Relaxed surfaces of Sc16O15 (R-3m)

Miller indices refer to the conventional cell with roughly a = 6.3 Å, c = 31.1 Å. A slab's termination, or an adsorbate's site, needn't be the most stable one. Unless it was free, the lattice is the bulk crystal's, which may come from another functional.

A (10-11) slab (30 O and 32 Sc atoms), relaxed in r2SCAN+rVV10 with the first 23 atoms held:
62
Lattice="6.2796 0 0 -3.1398 10.3962 0 0 0 24.9479" pbc="T T F"
Sc 1.573 1.425 10.797
Sc 4.707 1.425 10.797
Sc 0 6.637 10.784
Sc 3.14 6.598 10.8
O 0 2.811 11.436
O -1.6 8.05 11.446
O 1.6 8.05 11.446
O 3.14 2.816 11.47
Sc 1.578 4.231 12.135
Sc 4.702 4.231 12.135
Sc 0 9.412 12.143
Sc 3.14 9.446 12.14
O 1.57 0.474 12.805
O 4.71 0.474 12.805
O 3.14 5.672 12.805
Sc 0 1.933 13.467
Sc 3.14 1.899 13.47
Sc -1.578 7.113 13.475
Sc 1.578 7.113 13.475
O 3.14 8.528 14.14
O 1.6 3.294 14.164
O 4.68 3.294 14.164
O 0 8.533 14.174
O 0 4.955 7.688
O -1.567 10.181 7.695
O 1.567 10.181 7.695
Sc 3.14 0.931 8.134
Sc -1.564 6.129 8.139
Sc 1.564 6.129 8.139
Sc 0 0.92 8.151
O 1.561 2.349 8.817
O 4.719 2.349 8.817
O 3.14 7.55 8.82
O 0 7.563 8.789
Sc 0 3.783 9.383
Sc 3.14 3.769 9.427
Sc -1.567 8.953 9.384
Sc 1.567 8.953 9.384
O 0 0.009 10.076
O 3.14 0.013 10.08
O -1.564 5.197 10.082
O 1.564 5.197 10.082
Sc 0 4.745 14.806
Sc 3.14 4.758 14.788
Sc -1.565 9.951 14.812
Sc 1.565 9.951 14.812
O 0 0.96 15.45
O 3.14 0.959 15.461
O -1.59 6.153 15.484
O 1.59 6.153 15.484
Sc 1.566 2.367 16.227
Sc 4.714 2.367 16.227
Sc 0 7.546 16.208
Sc 3.14 7.564 16.218
O 3.14 3.786 16.739
O 0 3.764 16.78
O -1.568 8.974 16.751
O 1.568 8.974 16.751
Sc 1.564 5.156 17.428
Sc 4.715 5.156 17.428
Sc 0 10.342 17.435
Sc 3.14 10.346 17.434

A (11-29) slab (75 O and 80 Sc atoms), relaxed in r2SCAN+rVV10 with the first 58 atoms held:
155
Lattice="10.8766 0 0 -1.8128 13.9112 0 0 0 26.4688" pbc="T T F"
O 4.532 4.83 11.2
O 9.97 4.83 11.2
O 3.626 11.785 11.2
O 9.064 11.785 11.2
Sc 0 2.839 11.501
Sc 5.429 2.808 11.473
Sc -0.905 9.777 11.482
Sc 4.534 9.773 11.486
O 0.889 0.826 11.743
O 6.328 0.786 11.786
O -0.034 7.79 11.79
O 5.438 7.791 11.791
Sc 0.902 5.782 12.087
Sc 6.34 5.793 12.076
Sc 5.442 12.732 12.071
Sc 0 12.757 12.094
O 1.813 3.767 12.355
O 0.906 10.722 12.355
O 6.345 10.722 12.355
Sc 8.162 1.74 12.635
Sc 2.724 1.751 12.623
Sc 1.813 8.687 12.616
Sc 7.248 8.712 12.639
O 8.175 6.747 12.924
O 1.847 13.654 12.92
O 7.251 13.654 12.919
O 2.736 6.707 12.968
Sc 3.626 4.695 13.209
Sc 9.073 4.725 13.237
Sc 2.718 11.667 13.228
Sc 8.156 11.671 13.224
O 4.532 2.704 13.51
O 9.97 2.704 13.51
O 3.626 9.659 13.51
O 9.064 9.659 13.51
Sc -0.009 0.682 13.784
Sc 5.438 0.713 13.812
Sc -0.905 7.647 13.796
Sc 4.534 7.651 13.792
O 0 5.665 14.101
O 5.404 5.664 14.101
O -0.924 12.571 14.097
O 4.515 12.611 14.053
Sc 0.902 3.667 14.386
Sc 6.34 3.656 14.398
Sc 0.003 10.606 14.382
Sc 5.438 10.631 14.405
O 7.251 1.641 14.666
O 0.906 8.596 14.666
O 6.345 8.596 14.666
Sc 1.81 6.586 14.95
Sc 7.251 6.561 14.926
Sc 0.911 13.525 14.945
Sc 6.349 13.536 14.933
O 2.736 4.621 15.234
O 1.813 11.528 15.23
O 7.285 11.528 15.23
O 8.175 4.581 15.278
Sc 1.982 2.921 7.507
Sc 7.423 2.911 7.486
O 2.925 1.069 7.833
O 8.363 1.067 7.843
Sc 2.87 5.994 7.94
O 2.077 7.822 7.97
Sc 7.292 12.948 8.019
Sc 1.859 12.951 8.02
Sc 8.218 5.982 8.058
O 3.68 3.949 8.358
O 9.067 3.949 8.376
O 2.835 11.031 8.408
O 8.275 11.048 8.393
Sc 4.623 1.997 8.591
Sc 10.05 2.001 8.606
Sc 3.55 9.038 8.594
Sc 8.999 9.047 8.618
O 4.525 6.932 8.919
O 9.938 6.932 8.908
O 3.569 13.865 9.017
O 9.011 13.86 9.012
Sc -0.032 4.886 9.107
Sc 5.469 4.9 9.128
Sc -0.866 11.896 9.16
Sc 4.575 11.909 9.158
O 0.946 2.904 9.507
O 6.395 2.904 9.47
O -0.061 9.869 9.499
O 5.358 9.866 9.494
Sc 0.868 7.893 9.63
Sc 1.804 0.896 9.687
Sc 7.247 0.897 9.699
Sc 6.306 7.888 9.651
O 7.244 5.912 10.019
O 6.393 12.864 10.049
O 0.953 12.854 10.054
Sc 2.705 3.907 10.317
Sc 8.145 3.89 10.327
Sc 1.764 10.814 10.285
Sc 7.194 10.825 10.255
O 3.64 1.867 10.588
O 9.104 1.855 10.6
O 8.148 8.844 10.601
O 2.735 8.853 10.557
Sc 3.632 6.828 10.947
Sc 9.042 6.815 10.899
Sc 8.146 13.773 10.948
Sc 2.702 13.778 10.952
Sc 3.632 2.599 15.504
Sc 9.073 2.589 15.487
Sc 2.74 9.559 15.513
Sc 8.157 9.551 15.512
O 4.519 0.585 15.834
O 9.945 0.607 15.827
O 3.625 7.533 15.884
O 9.074 7.539 15.877
Sc 4.578 5.537 16.149
Sc 3.649 12.488 16.109
Sc 9.067 12.516 16.115
Sc 10.005 5.532 16.156
O -0.074 3.52 16.418
O 5.382 3.52 16.426
O 4.534 10.437 16.43
O -0.907 10.461 16.419
Sc 0.876 1.554 16.787
Sc 6.335 1.552 16.772
Sc 0.039 8.465 16.831
Sc 5.48 8.471 16.805
O 0.985 6.513 16.947
O 6.412 6.498 16.944
O -0.058 13.434 16.961
Sc 1.77 4.437 17.268
Sc 7.213 4.455 17.28
Sc 6.332 11.459 17.322
O 8.212 2.508 17.428
Sc 0.886 11.489 17.35
O 2.773 2.514 17.467
O 1.832 9.439 17.496
O 7.282 9.425 17.505
Sc 3.513 0.481 17.798
Sc 8.956 0.451 17.819
Sc 8.239 7.319 17.837
Sc 2.813 7.313 17.861
O 3.505 5.334 18.023
O 8.945 5.348 18.037
O 2.665 12.395 18.092
O 8.126 12.389 18.063
Sc 4.457 3.4 18.437
Sc 9.907 3.398 18.416
Sc 3.601 10.382 18.373
Sc 9.037 10.375 18.389
O 4.293 8.487 18.497
O 9.736 8.485 18.498
O 10.624 1.376 18.645
O 5.174 1.388 18.65
Sc -1.103 13.441 18.951
Sc 4.206 13.468 19.098

A (11-23) slab (60 O and 64 Sc atoms), relaxed in r2SCAN+rVV10 with the first 43 atoms held:
124
Lattice="10.86 0 0 1.8156 10.724 0 0 0 26.9125" pbc="T T F"
O 10.845 10.132 11.548
O 4.538 4.782 11.588
O 9.92 4.773 11.605
O 5.441 10.11 11.588
Sc 5.378 2.767 11.945
Sc 11.736 8.121 11.943
Sc 10.823 2.759 11.959
Sc 6.319 8.126 11.955
O 0.891 0.768 12.333
O 6.321 0.768 12.333
O 1.799 6.13 12.333
O 7.229 6.13 12.333
Sc 2.722 4.14 12.722
Sc 8.139 4.135 12.71
Sc 3.634 9.502 12.707
Sc 9.079 9.494 12.72
O 3.613 2.129 13.117
O 9.017 2.151 13.077
O 4.538 7.488 13.06
O 9.92 7.479 13.077
Sc 4.504 0.155 13.454
Sc 9.92 0.168 13.452
Sc 5.41 5.517 13.459
Sc 10.865 5.515 13.464
O 0.891 3.526 13.834
O 6.321 3.526 13.834
O 7.229 8.888 13.834
Sc 1.777 1.538 14.203
Sc 7.232 1.535 14.208
Sc 2.722 6.884 14.215
Sc 8.139 6.897 14.214
O 3.625 4.902 14.59
O 9.03 4.924 14.55
O 4.538 10.298 14.59
O 9.92 10.289 14.607
Sc 9.92 2.912 14.945
Sc 5.378 8.282 14.947
Sc 4.504 2.918 14.957
Sc 10.823 8.275 14.96
O 5.413 0.922 15.334
O 10.843 0.922 15.334
O 6.321 6.284 15.334
O 11.751 6.284 15.334
Sc 1.73 5.064 7.593
Sc 8.097 10.428 7.552
Sc 9.087 1.131 7.987
O 2.56 3.148 7.971
O 8.907 8.532 7.979
O 8.197 2.941 8.097
Sc 4.551 6.414 8.159
Sc 9.887 6.643 8.231
Sc 3.545 1.299 8.258
O 10.802 4.61 8.596
Sc 6.333 2.693 8.746
O 5.353 4.573 8.742
O 6.354 10.001 8.657
O 11.684 9.976 8.748
Sc 1.786 8.011 8.787
Sc 0.828 2.544 8.949
Sc 7.156 7.947 8.968
O 2.686 5.968 9.33
O 1.848 0.584 9.363
O 7.203 0.582 9.36
O 8.19 5.981 9.412
Sc 9.064 3.972 9.607
Sc 4.557 9.337 9.639
Sc 3.555 3.957 9.739
Sc 9.935 9.338 9.699
O 4.562 1.992 10.028
O 10.831 7.378 10.043
O 9.893 1.942 10.086
O 5.401 7.312 10.126
Sc 0.046 0.009 10.438
Sc 6.351 5.365 10.426
Sc 5.404 0.029 10.486
Sc 11.731 5.42 10.453
O 7.216 3.356 10.789
O 2.698 8.731 10.778
O 8.116 8.732 10.835
Sc 8.129 1.364 11.176
Sc 3.577 6.737 11.151
Sc 9.06 6.764 11.244
Sc 2.735 1.363 11.257
Sc 1.825 4.332 15.704
Sc 7.239 4.268 15.704
Sc 2.683 9.642 15.668
Sc 8.143 9.675 15.731
O 8.108 2.278 16.036
O 2.71 2.32 16.136
O 3.641 7.667 16.101
O 9.007 7.673 16.145
Sc 9.035 0.321 16.45
Sc 3.542 0.304 16.482
Sc 9.914 5.65 16.519
Sc 4.492 5.67 16.451
O 6.354 9.076 16.786
O 5.369 3.682 16.86
O 11.712 9.048 16.893
Sc 6.366 1.723 17.234
Sc 1.816 7.084 17.177
Sc 0.865 1.715 17.329
Sc 7.209 7.072 17.328
O 3.535 10.443 17.527
O 2.736 5.115 17.578
O 8.046 5.103 17.552
O 9.031 10.426 17.553
Sc 9.002 3.09 17.861
Sc 4.532 8.52 17.91
O 4.575 1.076 18.157
Sc 3.594 2.982 18.182
O 10.927 6.5 18.205
Sc 9.923 8.356 18.175
O 9.94 1.059 18.307
O 5.409 6.454 18.25
Sc 6.365 4.373 18.671
Sc 1.827 9.758 18.671
O 1.719 2.799 18.807
O 8.05 8.107 18.835
Sc 0.919 4.652 18.903
O 2.811 7.895 18.934
Sc 7.164 9.917 18.944
O 7.327 2.542 19.015
Sc 8.149 0.637 19.324
Sc 3.673 6.033 19.365

A (11-23) slab (60 O and 64 Sc atoms), relaxed in r2SCAN+rVV10 with the first 47 atoms held:
124
Lattice="10.86 0 0 1.8156 10.724 0 0 0 26.5374" pbc="T T F"
O 1.801 4.309 11.168
O 7.256 4.287 11.208
O 2.691 9.674 11.225
O 8.169 9.683 11.208
Sc 2.691 2.298 11.563
Sc 8.135 2.303 11.575
Sc 3.594 7.66 11.579
Sc 9.01 7.668 11.565
O 3.614 0.307 11.953
O 9.044 0.307 11.953
O 4.522 5.669 11.953
O 9.952 5.669 11.953
Sc 5.45 3.678 12.327
Sc 10.895 3.671 12.34
Sc 6.353 9.041 12.342
Sc 11.77 9.036 12.33
O 0.876 1.656 12.698
O 6.353 1.665 12.68
O 7.244 7.03 12.737
O 1.788 7.052 12.697
Sc 2.691 5.069 13.072
Sc 8.135 5.056 13.074
Sc 3.636 10.416 13.084
Sc 9.041 10.418 13.079
O 9.044 3.065 13.454
O 4.522 8.427 13.454
O 9.952 8.427 13.454
Sc 4.538 1.061 13.835
Sc 9.954 1.074 13.834
Sc 5.408 6.439 13.823
Sc 10.864 6.436 13.828
O 0.876 4.466 14.227
O 6.353 4.475 14.21
O 1.801 9.825 14.17
O 7.256 9.803 14.21
Sc 1.779 2.452 14.58
Sc 7.194 2.459 14.567
Sc 2.691 7.813 14.565
Sc 8.135 7.819 14.577
O 2.707 0.461 14.954
O 8.137 0.461 14.954
O 3.614 5.823 14.954
O 9.044 5.823 14.954
Sc 4.538 3.833 15.344
Sc 9.954 3.827 15.332
Sc 5.45 9.194 15.329
Sc 10.895 9.187 15.342
O 10.812 2.469 7.69
O 6.298 7.811 7.712
O 11.735 7.814 7.683
Sc 0.898 0.7 7.838
Sc 1.817 6.031 7.79
Sc 7.244 6.062 7.812
Sc 6.298 0.623 7.866
Sc 8.963 2.274 8.4
O 2.611 4.131 8.375
O 8.055 4.15 8.4
Sc 4.429 7.602 8.357
Sc 9.9 7.59 8.42
O 3.472 9.486 8.353
O 8.951 9.477 8.367
Sc 3.582 2.203 8.509
O 4.565 0.158 9.036
O 10.013 0.133 9.073
O 5.508 5.498 9.074
O 10.917 5.508 9.076
Sc 1.724 8.833 9.238
Sc 0.843 3.483 9.253
Sc 6.29 3.482 9.302
Sc 7.151 8.849 9.283
O 2.685 6.879 9.641
O 1.782 1.523 9.671
O 7.265 1.523 9.693
O 8.153 6.861 9.657
Sc 4.547 10.275 10.038
Sc 9.957 10.284 10.043
Sc 3.663 4.936 10.053
Sc 9.083 4.927 10.072
O 4.479 2.919 10.422
O 9.911 2.896 10.417
O 10.809 8.257 10.424
Sc 5.43 0.951 10.826
Sc 10.878 0.929 10.852
Sc 6.362 6.268 10.879
Sc 11.786 6.283 10.852
O 5.431 1.82 15.749
O 10.826 1.827 15.726
O 6.343 7.187 15.713
O 11.706 7.162 15.711
Sc 1.801 5.188 16.09
Sc 7.201 5.179 16.099
Sc 2.701 10.541 16.086
Sc 8.121 10.549 16.096
O 2.749 3.227 16.481
O 8.179 3.222 16.454
O 9.089 8.591 16.457
Sc 3.555 1.193 16.868
Sc 8.99 1.2 16.869
Sc 4.478 6.601 16.886
Sc 9.907 6.568 16.884
O 5.402 4.645 17.224
O 10.835 4.63 17.197
O 6.348 9.999 17.232
O 11.723 10.003 17.224
Sc 0.927 2.661 17.609
Sc 6.355 2.675 17.613
Sc 1.821 8.011 17.598
Sc 7.27 8.033 17.628
O 1.772 0.645 17.909
O 7.206 0.627 17.88
O 2.673 5.975 17.893
O 8.103 5.989 17.878
Sc 3.673 3.908 18.405
Sc 9.11 3.886 18.427
Sc 10.032 9.237 18.431
O 4.586 1.989 18.529
O 10.008 1.984 18.534
Sc 4.652 9.296 18.517
O 10.914 7.332 18.552
O 5.523 7.364 18.566
Sc 0.032 0.153 19.015
Sc 5.485 0.174 19.046
Sc 0.943 5.509 19.033
Sc 6.385 5.526 19.041

A (1 0 -1 13) slab (75 O and 80 Sc atoms), relaxed in r2SCAN+rVV10 with the first 58 atoms held:
155
Lattice="6.2796 0 0 -3.1398 25.6935 0 0 0 25.7749" pbc="T T F"
O 1.54 10.533 10.971
O 4.739 10.533 10.971
O 0 23.349 10.999
O 3.14 23.38 11.013
Sc 0 1.537 11.249
Sc 3.14 1.529 11.29
Sc -1.567 14.372 11.272
Sc 1.567 14.372 11.272
O 3.14 5.365 11.537
O -1.57 18.211 11.537
O 1.57 18.211 11.537
Sc 0 9.193 11.825
Sc 3.14 9.2 11.784
Sc -1.573 22.051 11.802
Sc 1.573 22.051 11.802
O 1.54 0.196 12.103
O 4.739 0.196 12.103
O 0 13.043 12.06
O 3.14 13.074 12.075
Sc 1.578 4.01 12.368
Sc 4.702 4.01 12.368
Sc 0 16.854 12.387
Sc 3.14 16.87 12.357
O 1.57 7.859 12.62
O 4.71 7.859 12.62
O 0 20.705 12.62
O 3.14 20.705 12.62
Sc 1.562 11.707 12.872
Sc 4.718 11.707 12.872
Sc 3.14 24.54 12.883
Sc 0 24.557 12.853
O -1.6 15.521 13.138
O 1.6 15.521 13.138
O 0 2.643 13.166
O 3.14 2.674 13.18
Sc 3.14 6.525 13.416
Sc -1.573 19.36 13.439
Sc 1.573 19.36 13.439
Sc 0 6.517 13.457
O 0 10.353 13.704
O -1.57 23.199 13.704
O 1.57 23.199 13.704
Sc 1.573 1.345 13.969
Sc 4.707 1.345 13.969
Sc 0 14.188 13.95
Sc 3.14 14.181 13.991
O 3.14 18.031 14.227
O 0 18.062 14.241
O 1.6 5.184 14.27
O 4.68 5.184 14.27
Sc 1.562 8.998 14.535
Sc 4.718 8.998 14.535
Sc 0 21.858 14.524
Sc 3.14 21.842 14.554
O 0 0 14.787
O 3.14 0 14.787
O -1.57 12.847 14.787
O 1.57 12.847 14.787
Sc 0.002 24.414 7.394
Sc 4.701 11.835 7.531
O 0 2.801 7.959
O 1.566 15.684 7.995
O 3.139 2.849 8.095
Sc 3.148 6.849 8.086
O -1.571 15.748 8.082
Sc -1.558 19.677 8.112
Sc 1.558 19.685 8.106
Sc -0.011 6.819 8.162
Sc 1.576 1.669 8.429
Sc 4.703 1.668 8.429
O -0.123 10.709 8.43
O 3.258 10.701 8.443
Sc -0.026 14.542 8.361
Sc 3.158 14.541 8.377
O -1.456 23.501 8.421
O 1.457 23.498 8.421
O 4.68 5.491 8.849
O 1.6 5.513 8.865
Sc 1.564 9.484 8.902
O 0.01 18.341 8.882
O 3.13 18.358 8.888
Sc 3.143 22.302 8.909
Sc 4.712 9.284 9.083
Sc -0.001 22.092 9.124
O -0.001 0.399 9.428
O -1.569 13.181 9.394
Sc -0.001 4.156 9.514
O 1.572 13.267 9.457
Sc 1.57 17.027 9.545
Sc 3.141 4.203 9.577
Sc -1.57 17.067 9.594
O 0.051 8.125 9.916
O 3.091 8.076 9.904
O -1.63 20.918 9.933
O 1.628 20.913 9.934
Sc 0.025 11.896 10.175
Sc 3.118 11.886 10.201
Sc -1.581 24.746 10.18
Sc 1.582 24.746 10.179
O 1.571 2.849 10.42
O 4.709 2.846 10.42
O 0.005 15.688 10.441
O 3.136 15.692 10.435
Sc 1.572 6.74 10.721
Sc 4.7 6.745 10.707
Sc -0.003 19.581 10.712
Sc 3.141 19.573 10.716
Sc 0 3.801 15.059
Sc 3.138 3.809 15.052
Sc -1.523 16.64 15.096
Sc 1.57 16.693 15.06
O -1.543 20.535 15.328
O 1.55 20.539 15.329
O -0.001 7.689 15.399
O 3.14 7.664 15.368
Sc -0.045 11.491 15.602
Sc 3.149 11.494 15.606
Sc -1.548 24.335 15.607
Sc 1.548 24.336 15.607
O 1.618 2.453 15.859
O 4.661 2.457 15.858
O 3.171 15.299 15.855
Sc 1.565 6.32 16.206
Sc 4.71 6.357 16.244
Sc 0.01 19.181 16.208
Sc 3.146 19.166 16.164
O 4.713 10.115 16.349
O 0.001 22.972 16.312
O 1.539 10.212 16.425
O 3.14 23.073 16.385
Sc 0 1.259 16.728
Sc 1.509 14.1 16.673
Sc 3.138 1.062 16.905
O -0.009 5.024 16.9
O 3.146 4.999 16.896
Sc -1.633 13.846 16.895
O -1.574 17.9 16.958
O 1.606 17.938 16.977
Sc -1.567 21.683 17.301
Sc 1.574 21.683 17.302
Sc 0.016 8.823 17.408
Sc 3.119 8.838 17.41
O 0.085 12.686 17.353
O 2.966 12.681 17.354
O -1.69 25.518 17.351
O 1.691 25.52 17.351
Sc 3.143 16.545 17.621
Sc 1.555 3.684 17.68
Sc 4.724 3.68 17.686
O 1.578 7.625 17.728
O 4.699 7.686 17.806
Sc 0.026 16.692 17.767
O 0.003 20.538 17.772
Sc 1.541 11.539 18.236
Sc 3.14 24.337 18.206

A (1 0 -1 13) slab (75 O and 80 Sc atoms), relaxed in r2SCAN+rVV10 with the first 74 atoms held:
155
Lattice="6.2796 0 0 -3.1398 25.6935 0 0 0 28.405" pbc="T T F"
Sc 3.14 2.643 11.803
Sc 0 2.66 11.773
Sc -1.578 15.493 11.784
Sc 1.578 15.493 11.784
O 0 6.495 12.036
O 3.14 6.495 12.036
O -1.57 19.341 12.036
O 1.57 19.341 12.036
Sc 0 10.33 12.299
Sc 3.14 10.346 12.269
Sc -1.562 23.19 12.288
Sc 1.562 23.19 12.288
O 1.54 1.31 12.553
O 4.739 1.31 12.553
O 0 14.126 12.581
O 3.14 14.157 12.596
Sc 3.14 18.008 12.831
Sc 1.567 5.149 12.854
Sc 4.713 5.149 12.854
Sc 0 18 12.872
O 1.57 8.989 13.119
O 4.71 8.989 13.119
O 0 21.835 13.119
Sc 1.573 12.828 13.384
Sc 4.707 12.828 13.384
Sc 0 25.671 13.366
Sc 3.14 25.663 13.407
O 0 3.82 13.642
O 3.14 3.851 13.657
O -1.6 16.667 13.685
O 1.6 16.667 13.685
Sc 3.14 7.648 13.939
Sc 0 7.631 13.97
Sc -1.562 20.481 13.95
Sc 1.562 20.481 13.95
O 0 11.483 14.202
O 3.14 11.483 14.202
O -1.57 24.329 14.202
O 1.57 24.329 14.202
Sc 0 15.334 14.435
Sc 1.562 2.484 14.455
Sc 4.718 2.484 14.455
Sc 3.14 15.318 14.466
O 1.6 6.298 14.72
O 4.68 6.298 14.72
O 3.14 19.114 14.748
O 0 19.145 14.763
Sc 1.573 10.137 15.021
Sc 4.707 10.137 15.021
Sc 0 22.996 14.998
Sc 3.14 22.988 15.039
O 0 1.13 15.286
O -1.57 13.977 15.286
O 1.57 13.977 15.286
Sc 0 4.966 15.533
Sc 3.14 4.958 15.574
Sc -1.567 17.816 15.551
Sc 1.567 17.816 15.551
O 0 8.839 15.824
O 3.14 8.808 15.809
O -1.54 21.655 15.852
O 1.54 21.655 15.852
Sc 0 12.636 16.106
Sc 3.14 12.619 16.136
Sc -1.578 25.469 16.117
Sc 1.578 25.469 16.117
O 1.57 3.624 16.369
O 4.71 3.624 16.369
O 0 16.471 16.369
O 3.14 16.471 16.369
Sc 1.578 7.472 16.621
Sc 4.702 7.472 16.621
Sc 0 20.306 16.632
Sc 3.14 20.322 16.602
Sc 1.571 5.334 7.564
Sc 4.709 5.334 7.564
O 1.574 9.151 7.961
O 4.705 9.151 7.961
O 0 3.945 8.146
O 3.14 3.952 8.164
Sc 0 7.98 8.32
Sc 3.14 7.978 8.323
O 0 11.681 9.044
Sc 1.565 2.87 9.142
Sc 4.714 2.87 9.142
O 1.568 6.714 9.388
O 4.711 6.714 9.388
Sc 1.561 10.502 9.416
Sc 4.719 10.502 9.416
Sc 0 23.252 9.734
Sc 3.14 23.216 9.798
O 0 1.503 9.904
O 3.14 1.519 9.921
Sc 0 5.268 10.043
Sc 3.14 5.276 10.052
O -1.574 14.233 10.197
O 1.574 14.233 10.197
O 0 9.145 10.415
O 3.14 9.137 10.383
O -1.549 21.839 10.369
O 1.549 21.839 10.369
Sc 0 13.083 10.451
Sc 3.14 13.071 10.529
Sc 1.573 0.136 10.583
Sc 4.706 0.136 10.583
O 1.578 3.979 11.005
O 4.702 3.979 11.005
Sc 1.577 7.829 11.25
Sc 4.703 7.829 11.25
O 3.14 16.683 11.339
Sc 0 20.691 11.318
Sc 3.14 20.652 11.262
O 1.55 11.675 11.462
O 4.73 11.675 11.462
O 0 24.565 11.504
O 3.14 24.614 11.524
O 1.56 11.329 16.837
O 4.72 11.329 16.837
O 0 24.068 16.945
O 3.14 24.133 16.976
Sc 0 2.277 17.074
Sc 3.14 2.284 17.127
O 3.14 6.303 17.1
Sc -1.57 15.125 17.203
Sc 1.57 15.125 17.203
O -1.573 18.986 17.416
O 1.573 18.986 17.416
Sc 0 9.947 17.781
Sc 3.14 10 17.8
Sc -1.57 22.809 17.843
Sc 1.57 22.809 17.843
O 0 13.834 17.929
O 3.14 13.841 17.935
O 1.533 1.065 18.062
O 4.747 1.065 18.062
Sc 0 17.671 18.35
Sc 3.14 17.676 18.338
O 0 21.449 18.524
O 3.14 21.449 18.514
Sc 0 25.349 18.676
Sc 3.14 25.32 18.759
Sc 1.575 12.46 18.855
Sc 4.704 12.46 18.855
O -1.573 16.281 18.984
O 1.573 16.281 18.984
Sc -1.571 20.083 19.272
Sc 1.571 20.083 19.272
O -1.558 24.22 19.329
O 1.558 24.22 19.329
Sc 0 15.001 19.972
Sc 3.14 15 19.973
O 0 18.99 20.226
O 3.14 18.981 20.221
Sc -1.569 17.547 20.833
Sc 1.569 17.547 20.833
